Relaxed surfaces of Sc3Os3Ge2B (P-6)

Miller indices refer to the conventional cell with roughly a = 6.7 Å, c = 3.4 Å. A slab's termination, or an adsorbate's site, needn't be the most stable one. Unless it was free, the lattice is the bulk crystal's, which may come from another functional.

A (11-21) slab (5 B, 10 Ge, 15 Os and 15 Sc atoms), relaxed in r2SCAN with the first 14 atoms held:
45
Lattice="7.6291 0 0 -1.634 7.4521 0 0 0 25.6549" pbc="T T F"
Ge 0.727 0.903 11.035
Os 2.316 2.79 10.962
B 5.995 4.291 12.23
Ge 2.907 6.775 12.23
Sc 4.691 2.113 12.35
Sc 0.792 4.976 12.557
Os -0.184 2.331 12.83
Os 2.229 0.3 12.898
Sc 5.601 6.688 12.978
Ge 2.181 2.71 13.425
Os 3.77 4.597 13.352
Ge 5.995 1.13 14.62
B -0.18 6.098 14.62
Sc 6.144 3.92 14.74
Ge -0.097 2.91 7.446
Sc 0.034 5.574 7.564
B 2.804 0.183 7.84
Sc 5.412 1.299 7.855
Sc 2.569 3.194 8.076
Os 2.702 6.248 8.192
Os 5.16 3.962 8.312
Ge 5.216 6.466 8.295
Os 0.95 0.816 8.54
B 4.389 2.592 9.796
Ge 1.373 4.904 9.834
Sc 3.228 0.232 10.137
Sc 6.88 3.134 10.178
Os 6.03 0.433 10.398
Os -0.896 5.933 10.46
Sc 4.115 4.961 10.58
Sc 2.245 6.813 14.956
Os 3.747 2.168 15.301
Os 1.278 4.117 15.262
Sc 1.1 1.067 15.4
Ge 3.621 4.601 15.788
Os 5.255 6.473 15.77
Sc -0.057 5.67 17.105
B 2.885 0.338 17.347
Sc 5.459 1.08 17.336
Ge -0.092 2.911 17.275
Os 5.28 4.006 17.43
Os 2.743 6.169 17.479
Sc 2.693 2.959 17.743
Os 0.847 0.656 17.924
Ge 5.134 6.279 18.43

A (10-11) slab (4 B, 8 Ge, 12 Os and 12 Sc atoms), relaxed in r2SCAN with the first 14 atoms held:
36
Lattice="6.8639 0 0 3.432 6.8136 0 0 0 25.9942" pbc="T T F"
Sc 5.32 2.847 10.899
Os 4.294 5.414 11.369
Ge 6.864 5.085 11.554
Ge 6.864 0.814 12.038
Sc 2.79 0.964 11.954
B 3.432 3.356 12.522
Os 7.823 2.979 12.733
Sc 9.05 5.445 13.261
Os 5.043 1.676 13.463
Sc 5.32 4.474 13.804
Os 0.862 0.228 14.275
Ge 6.864 6.713 14.459
Ge 6.864 2.442 14.943
Sc 2.79 2.592 14.859
Sc 2.224 2.275 7.467
Os 8.505 4.9 7.975
Sc 5.308 0.999 8.06
Ge 6.702 3.336 8.368
Os 4.207 3.517 8.546
Ge 3.629 5.924 8.9
Sc 6.284 6.05 9.105
B 3.429 1.687 9.55
Os 0.943 1.287 9.767
Sc 2.144 3.833 10.347
Os 8.528 6.794 10.548
B 3.466 4.97 15.385
Os 7.819 4.612 15.687
Sc 5.542 0.303 16.013
Os 5.033 3.371 16.397
Sc 5.379 6.109 16.731
Os 7.681 1.864 17.197
Ge 3.45 1.605 17.516
Sc 2.747 4.273 17.697
Ge 6.797 4.024 18.068
B 6.374 0.62 18.187
Os 8.062 6.341 18.264

A (30-31) slab (7 B, 14 Ge, 21 Os and 21 Sc atoms), relaxed in r2SCAN with the first 22 atoms held:
63
Lattice="6.8639 0 0 3.432 11.6254 0 0 0 27.1757" pbc="T T F"
Os 7.823 3.654 11.631
Sc 5.32 5.484 11.811
Sc 2.79 1.519 11.963
Ge 6.864 1.431 12.111
Sc 9.05 8.915 12.558
Os 4.294 10.805 12.639
Os 5.043 2.891 12.914
B 3.432 6.737 12.962
Ge 6.864 10.612 12.962
Os 7.823 6.516 13.334
Sc 5.32 8.346 13.514
Sc 2.79 4.381 13.666
Ge 6.864 4.293 13.814
Sc 5.618 0.152 14.261
Os 0.862 2.042 14.341
Os 5.043 5.752 14.617
Ge 3.432 1.849 14.665
B 3.432 9.599 14.665
Os 7.823 9.378 15.037
Sc 5.32 11.208 15.217
Sc 2.79 7.243 15.369
Ge 6.864 7.155 15.517
Sc 2.058 0.375 7.464
Ge 6.786 2.278 7.801
Os 4.193 1.889 7.893
B 6.754 9.432 8.316
Os 4.706 9.512 8.383
Sc 8.884 11.361 8.379
Ge 3.306 7.304 8.477
Sc 6.122 7.175 8.707
Sc 2.26 3.244 9.085
Ge 6.779 4.663 9.393
Os 4.238 5.131 9.398
Os 8.441 8.847 9.415
B 3.429 0.956 9.559
Os 0.96 0.793 9.889
Sc 5.303 2.565 10.171
Ge 3.425 10.17 10.409
Sc 6.146 10.263 10.456
Sc 2.151 6.048 10.81
Os 4.282 7.899 10.896
Os 5.032 0.018 11.19
B 3.42 3.91 11.242
Ge 6.888 7.784 11.285
Sc 5.563 2.998 15.816
Os 7.731 4.895 16.138
Os 5.07 8.665 16.34
B 6.86 0.859 16.363
Ge 3.427 4.737 16.37
Os 4.454 0.55 16.718
Sc 2.005 2.382 16.949
Sc 9.659 10.116 17.078
Os 7.957 7.711 17.573
Ge 6.897 9.931 17.616
Sc 5.632 5.974 17.715
B 6.728 3.732 17.818
Os 5.037 11.549 17.789
Ge 3.43 7.559 18.131
Os 4.544 3.453 18.175
Os 6.516 1.71 18.259
Sc 2.046 5.127 18.655
Sc 4.084 1.007 19.265
Ge 1.421 1.382 19.827

A (20-21) slab (5 B, 10 Ge, 15 Os and 15 Sc atoms), relaxed in r2SCAN with the first 16 atoms held:
45
Lattice="6.8639 0 0 3.432 8.9273 0 0 0 25.2065" pbc="T T F"
Os 5.043 2.522 11.104
B 3.432 6.289 11.885
Sc 9.05 8.504 11.904
Sc 2.79 3.841 12.126
Os 7.823 6 12.208
Os 0.862 1.416 12.343
Ge 6.864 3.727 12.255
Ge 3.432 1.165 12.624
Sc 5.32 7.763 12.733
Os 5.043 5.006 13.322
Sc 5.618 2.061 14.121
B 3.432 8.773 14.102
Sc 2.79 6.326 14.344
Os 7.823 8.485 14.425
Ge 6.864 6.212 14.472
Os 7.726 3.901 14.56
Sc 2.164 3.49 7.472
Ge 3.306 7.582 7.605
B 3.333 0.791 7.847
Sc 6.096 7.448 7.779
Os 1.289 0.846 7.911
Ge 6.763 4.917 8.056
Os 4.144 5.17 8.13
Sc 5.344 2.659 8.271
Os 5.023 0.019 8.815
B 3.451 3.78 9.64
Sc 8.964 6.002 9.631
Ge 6.845 1.189 10.027
Os 7.836 3.448 9.958
Sc 2.717 1.296 10.097
Os 4.288 7.801 10.073
Ge 6.879 7.61 10.433
Sc 5.34 5.268 10.491
Ge 3.478 3.66 14.861
Sc 1.95 1.292 14.984
Os 5.077 7.508 15.565
B 6.794 2.384 16.349
Sc 5.678 4.638 16.39
Os 4.52 1.998 16.498
Sc 9.615 8.716 16.517
Os 7.904 6.473 16.618
Ge 6.833 8.678 16.998
Ge 3.426 6.087 17.077
Sc 2.064 3.664 17.159
Os 1.252 1.251 17.436
